Relaxed surfaces of V32N3 (P2/m)

Miller indices refer to the conventional cell with roughly a = 8.6 Å, b = 3.0 Å, c = 17.3 Å, beta = 90.8°. A slab's termination, or an adsorbate's site, needn't be the most stable one. Unless it was free, the lattice is the bulk crystal's, which may come from another functional.

A (001) slab with CO added as an adsorbate (1 C, 6 N, 1 O and 64 V atoms), relaxed in r2SCAN with the first 52 atoms held:
72
Lattice="5.926 0 0 0 8.6262 0 0 0 29.9809" pbc="T T F"
V 0 0.854 6.197
V 2.963 0.854 6.197
V 1.481 3.071 6.204
V 4.444 3.071 6.204
V 0 5.305 6.243
V 2.963 5.305 6.243
V 1.481 7.398 6.249
V 4.444 7.398 6.249
V 0 3.091 8.083
V 2.963 3.091 8.083
V 1.481 0.893 8.156
V 4.444 0.893 8.156
V 1.481 5.27 8.192
V 4.444 5.27 8.192
V 0 7.377 8.251
V 2.963 7.377 8.251
V 1.481 2.953 10.076
V 4.444 2.953 10.076
V 0 0.928 10.304
V 2.963 0.928 10.304
V 0 5.286 10.421
V 2.963 5.286 10.421
V 1.481 7.515 10.351
V 4.444 7.515 10.351
N 1.481 4.313 11.42
N 4.444 4.313 11.42
V 1.481 1.072 12.422
V 4.444 1.072 12.422
V 0 3.337 12.399
V 2.963 3.337 12.399
V 0 7.633 12.518
V 2.963 7.633 12.518
V 1.481 5.677 12.763
V 4.444 5.677 12.763
V 0 1.356 14.4
V 2.963 1.356 14.4
V 1.481 3.323 14.662
V 4.444 3.323 14.662
V 0 5.407 14.765
V 2.963 5.407 14.765
V 1.481 7.658 14.784
V 4.444 7.658 14.784
N 0 0 15.764
N 2.963 0 15.764
V 1.481 0.968 16.743
V 4.444 0.968 16.743
V 0 3.22 16.763
V 2.963 3.22 16.763
V 1.481 5.303 16.866
V 4.444 5.303 16.866
V 0 7.27 17.127
V 2.963 7.27 17.127
V 1.479 2.987 18.771
V 4.447 2.987 18.771
V 0 0.978 18.996
V 2.963 0.968 18.965
V 1.475 7.504 19.089
V 4.451 7.504 19.089
V 0 5.318 19.183
V 2.963 5.315 19.154
N 1.493 4.345 20.191
N 4.433 4.345 20.191
V 2.963 3.201 20.884
V 0 3.294 21.015
V 2.963 7.485 21.046
V 1.547 1.037 21.093
V 4.379 1.037 21.093
V 0 7.614 21.191
V 1.477 5.697 21.518
V 4.449 5.697 21.518
C 0 1.892 22.22
O 0 0.592 22.49

A (001) slab with CO added as an adsorbate (1 C, 6 N, 1 O and 64 V atoms), relaxed in r2SCAN with the first 54 atoms held:
72
Lattice="5.926 0 0 0 8.6262 0 0 0 29.9809" pbc="T T F"
V 1.481 5.71 5.967
V 4.444 5.71 5.967
V 1.481 1.015 6.398
V 4.444 1.015 6.398
V 0 7.602 6.407
V 2.963 7.602 6.407
V 0 3.139 6.586
V 2.963 3.139 6.586
N 1.481 4.339 7.253
N 4.444 4.339 7.253
V 0 5.297 8.321
V 2.963 5.297 8.321
V 1.481 7.502 8.41
V 4.444 7.502 8.41
V 0 0.97 8.495
V 2.963 0.97 8.495
V 1.481 2.999 8.713
V 4.444 2.999 8.713
V 0 7.27 10.353
V 2.963 7.27 10.353
V 1.481 5.303 10.615
V 4.444 5.303 10.615
V 1.481 0.968 10.738
V 4.444 0.968 10.738
V 0 3.22 10.718
V 2.963 3.22 10.718
N 0 0 11.717
N 2.963 0 11.717
V 0 5.407 12.716
V 2.963 5.407 12.716
V 1.481 7.658 12.697
V 4.444 7.658 12.697
V 1.481 3.323 12.819
V 4.444 3.323 12.819
V 0 1.356 13.081
V 2.963 1.356 13.081
V 1.481 5.677 14.718
V 4.444 5.677 14.718
V 0 7.633 14.963
V 2.963 7.633 14.963
V 1.481 1.072 15.059
V 4.444 1.072 15.059
V 0 3.337 15.082
V 2.963 3.337 15.082
N 1.481 4.313 16.061
N 4.444 4.313 16.061
V 0 5.286 17.06
V 2.963 5.286 17.06
V 1.481 7.515 17.13
V 4.444 7.515 17.13
V 0 0.928 17.177
V 2.963 0.928 17.177
V 1.481 2.953 17.405
V 4.444 2.953 17.405
V 2.966 7.359 19.241
V 5.923 7.359 19.241
V 1.481 0.899 19.318
V 4.444 0.885 19.269
V 1.481 5.269 19.314
V 4.444 5.259 19.263
V 2.969 3.098 19.396
V 5.92 3.098 19.396
V 4.444 7.289 21.205
V 2.989 0.87 21.316
V 5.9 0.87 21.316
V 4.444 3.155 21.258
V 2.983 5.304 21.263
V 5.906 5.304 21.263
V 1.481 7.366 21.315
V 1.481 3.151 21.424
C 1.481 1.613 22.512
O 1.481 0.285 22.671

A (001) slab with CO added as an adsorbate (1 C, 6 N, 1 O and 64 V atoms), relaxed in r2SCAN with the first 52 atoms held:
72
Lattice="5.926 0 0 0 8.6262 0 0 0 29.9809" pbc="T T F"
V 0 0.854 6.197
V 2.963 0.854 6.197
V 1.481 3.071 6.204
V 4.444 3.071 6.204
V 0 5.305 6.243
V 2.963 5.305 6.243
V 1.481 7.398 6.249
V 4.444 7.398 6.249
V 0 3.091 8.083
V 2.963 3.091 8.083
V 1.481 0.893 8.156
V 4.444 0.893 8.156
V 1.481 5.27 8.192
V 4.444 5.27 8.192
V 0 7.377 8.251
V 2.963 7.377 8.251
V 1.481 2.953 10.076
V 4.444 2.953 10.076
V 0 0.928 10.304
V 2.963 0.928 10.304
V 0 5.286 10.421
V 2.963 5.286 10.421
V 1.481 7.515 10.351
V 4.444 7.515 10.351
N 1.481 4.313 11.42
N 4.444 4.313 11.42
V 1.481 1.072 12.422
V 4.444 1.072 12.422
V 0 3.337 12.399
V 2.963 3.337 12.399
V 0 7.633 12.518
V 2.963 7.633 12.518
V 1.481 5.677 12.763
V 4.444 5.677 12.763
V 0 1.356 14.4
V 2.963 1.356 14.4
V 1.481 3.323 14.662
V 4.444 3.323 14.662
V 0 5.407 14.765
V 2.963 5.407 14.765
V 1.481 7.658 14.784
V 4.444 7.658 14.784
N 0 0 15.764
N 2.963 0 15.764
V 1.481 0.968 16.743
V 4.444 0.968 16.743
V 0 3.22 16.763
V 2.963 3.22 16.763
V 1.481 5.303 16.866
V 4.444 5.303 16.866
V 0 7.27 17.127
V 2.963 7.27 17.127
V 1.47 2.975 18.773
V 4.446 3.005 18.766
V 0.013 0.993 19.008
V 2.978 1.003 18.985
V 1.488 7.513 19.032
V 4.473 7.521 19.017
V 2.951 5.291 19.181
V 5.909 5.284 19.178
N 1.469 4.319 20.21
N 4.424 4.343 20.242
V 2.944 3.128 20.896
V 3.066 7.636 20.922
V 5.909 3.209 20.95
V 4.498 1.066 21.067
V 0.032 7.538 21.067
V 1.518 0.983 21.229
V 1.437 5.635 21.558
V 4.369 5.705 21.56
C 1.615 7.62 22.278
O 2.598 6.676 22.71

A (001) slab (6 N and 64 V atoms), relaxed in HSE06+D4 with the first 52 atoms held:
70
Lattice="5.926 0 0 0 8.6262 0 0 0 29.9809" pbc="T T F"
V 0 0.854 6.197
V 2.963 0.854 6.197
V 1.481 3.071 6.204
V 4.444 3.071 6.204
V 0 5.305 6.243
V 2.963 5.305 6.243
V 1.481 7.398 6.249
V 4.444 7.398 6.249
V 0 3.091 8.083
V 2.963 3.091 8.083
V 1.481 0.893 8.156
V 4.444 0.893 8.156
V 1.481 5.27 8.192
V 4.444 5.27 8.192
V 0 7.377 8.251
V 2.963 7.377 8.251
V 1.481 2.953 10.076
V 4.444 2.953 10.076
V 0 0.928 10.304
V 2.963 0.928 10.304
V 0 5.286 10.421
V 2.963 5.286 10.421
V 1.481 7.515 10.351
V 4.444 7.515 10.351
N 1.481 4.313 11.42
N 4.444 4.313 11.42
V 1.481 1.072 12.422
V 4.444 1.072 12.422
V 0 3.337 12.399
V 2.963 3.337 12.399
V 0 7.633 12.518
V 2.963 7.633 12.518
V 1.481 5.677 12.763
V 4.444 5.677 12.763
V 0 1.356 14.4
V 2.963 1.356 14.4
V 1.481 3.323 14.662
V 4.444 3.323 14.662
V 0 5.407 14.765
V 2.963 5.407 14.765
V 1.481 7.658 14.784
V 4.444 7.658 14.784
N 0 0 15.764
N 2.963 0 15.764
V 1.481 0.968 16.743
V 4.444 0.968 16.743
V 0 3.22 16.763
V 2.963 3.22 16.763
V 1.481 5.303 16.866
V 4.444 5.303 16.866
V 0 7.27 17.127
V 2.963 7.27 17.127
V 1.481 2.997 18.73
V 4.444 2.997 18.73
V 0 0.969 18.953
V 2.963 0.969 18.953
V 1.481 7.475 18.998
V 4.444 7.475 18.998
V 0 5.27 19.092
V 2.963 5.27 19.092
N 1.481 4.355 20.165
N 4.444 4.355 20.165
V 0 3.139 20.79
V 2.963 3.139 20.79
V 0 7.549 20.919
V 2.963 7.549 20.919
V 1.481 1.033 20.99
V 4.444 1.033 20.99
V 1.481 5.702 21.44
V 4.444 5.702 21.44

A (001) slab with CO added as an adsorbate (1 C, 6 N, 1 O and 64 V atoms), relaxed in HSE06+D4 with the first 52 atoms held:
72
Lattice="5.926 0 0 0 8.6262 0 0 0 29.9809" pbc="T T F"
V 0 0.854 6.197
V 2.963 0.854 6.197
V 1.481 3.071 6.204
V 4.444 3.071 6.204
V 0 5.305 6.243
V 2.963 5.305 6.243
V 1.481 7.398 6.249
V 4.444 7.398 6.249
V 0 3.091 8.083
V 2.963 3.091 8.083
V 1.481 0.893 8.156
V 4.444 0.893 8.156
V 1.481 5.27 8.192
V 4.444 5.27 8.192
V 0 7.377 8.251
V 2.963 7.377 8.251
V 1.481 2.953 10.076
V 4.444 2.953 10.076
V 0 0.928 10.304
V 2.963 0.928 10.304
V 0 5.286 10.421
V 2.963 5.286 10.421
V 1.481 7.515 10.351
V 4.444 7.515 10.351
N 1.481 4.313 11.42
N 4.444 4.313 11.42
V 1.481 1.072 12.422
V 4.444 1.072 12.422
V 0 3.337 12.399
V 2.963 3.337 12.399
V 0 7.633 12.518
V 2.963 7.633 12.518
V 1.481 5.677 12.763
V 4.444 5.677 12.763
V 0 1.356 14.4
V 2.963 1.356 14.4
V 1.481 3.323 14.662
V 4.444 3.323 14.662
V 0 5.407 14.765
V 2.963 5.407 14.765
V 1.481 7.658 14.784
V 4.444 7.658 14.784
N 0 0 15.764
N 2.963 0 15.764
V 1.481 0.968 16.743
V 4.444 0.968 16.743
V 0 3.22 16.763
V 2.963 3.22 16.763
V 1.481 5.303 16.866
V 4.444 5.303 16.866
V 0 7.27 17.127
V 2.963 7.27 17.127
V 1.48 2.985 18.717
V 4.446 2.985 18.717
V 2.963 0.96 18.917
V 0 0.984 18.952
V 1.47 7.491 19.026
V 4.456 7.491 19.026
V 0 5.308 19.126
V 2.963 5.294 19.091
N 1.49 4.346 20.109
N 4.436 4.346 20.109
V 2.963 3.197 20.767
V 0 3.3 20.919
V 2.963 7.42 20.93
V 1.549 1.033 21
V 4.377 1.033 21
V 0 7.612 21.07
V 1.48 5.695 21.42
V 4.446 5.695 21.42
C 0 1.897 22.091
O 0 0.596 22.354

A (001) slab with CO added as an adsorbate (1 C, 6 N, 1 O and 64 V atoms), relaxed in HSE06+D4 with the first 52 atoms held:
72
Lattice="5.926 0 0 0 8.6262 0 0 0 29.9809" pbc="T T F"
V 0 0.854 6.197
V 2.963 0.854 6.197
V 1.481 3.071 6.204
V 4.444 3.071 6.204
V 0 5.305 6.243
V 2.963 5.305 6.243
V 1.481 7.398 6.249
V 4.444 7.398 6.249
V 0 3.091 8.083
V 2.963 3.091 8.083
V 1.481 0.893 8.156
V 4.444 0.893 8.156
V 1.481 5.27 8.192
V 4.444 5.27 8.192
V 0 7.377 8.251
V 2.963 7.377 8.251
V 1.481 2.953 10.076
V 4.444 2.953 10.076
V 0 0.928 10.304
V 2.963 0.928 10.304
V 0 5.286 10.421
V 2.963 5.286 10.421
V 1.481 7.515 10.351
V 4.444 7.515 10.351
N 1.481 4.313 11.42
N 4.444 4.313 11.42
V 1.481 1.072 12.422
V 4.444 1.072 12.422
V 0 3.337 12.399
V 2.963 3.337 12.399
V 0 7.633 12.518
V 2.963 7.633 12.518
V 1.481 5.677 12.763
V 4.444 5.677 12.763
V 0 1.356 14.4
V 2.963 1.356 14.4
V 1.481 3.323 14.662
V 4.444 3.323 14.662
V 0 5.407 14.765
V 2.963 5.407 14.765
V 1.481 7.658 14.784
V 4.444 7.658 14.784
N 0 0 15.764
N 2.963 0 15.764
V 1.481 0.968 16.743
V 4.444 0.968 16.743
V 0 3.22 16.763
V 2.963 3.22 16.763
V 1.481 5.303 16.866
V 4.444 5.303 16.866
V 0 7.27 17.127
V 2.963 7.27 17.127
V 1.469 2.972 18.732
V 4.444 3.011 18.722
V 2.982 1.001 18.943
V 5.923 1.001 18.987
V 1.49 7.493 18.969
V 4.475 7.513 18.95
V 2.953 5.273 19.109
V 5.906 5.274 19.125
N 1.476 4.328 20.132
N 4.429 4.364 20.18
V 2.956 3.123 20.781
V 3.053 7.611 20.793
V 5.914 3.23 20.858
V 0.058 7.486 20.922
V 4.511 1.086 20.953
V 1.518 0.991 21.161
V 1.445 5.628 21.464
V 4.372 5.719 21.475
C 1.62 7.613 22.129
O 2.605 6.673 22.581
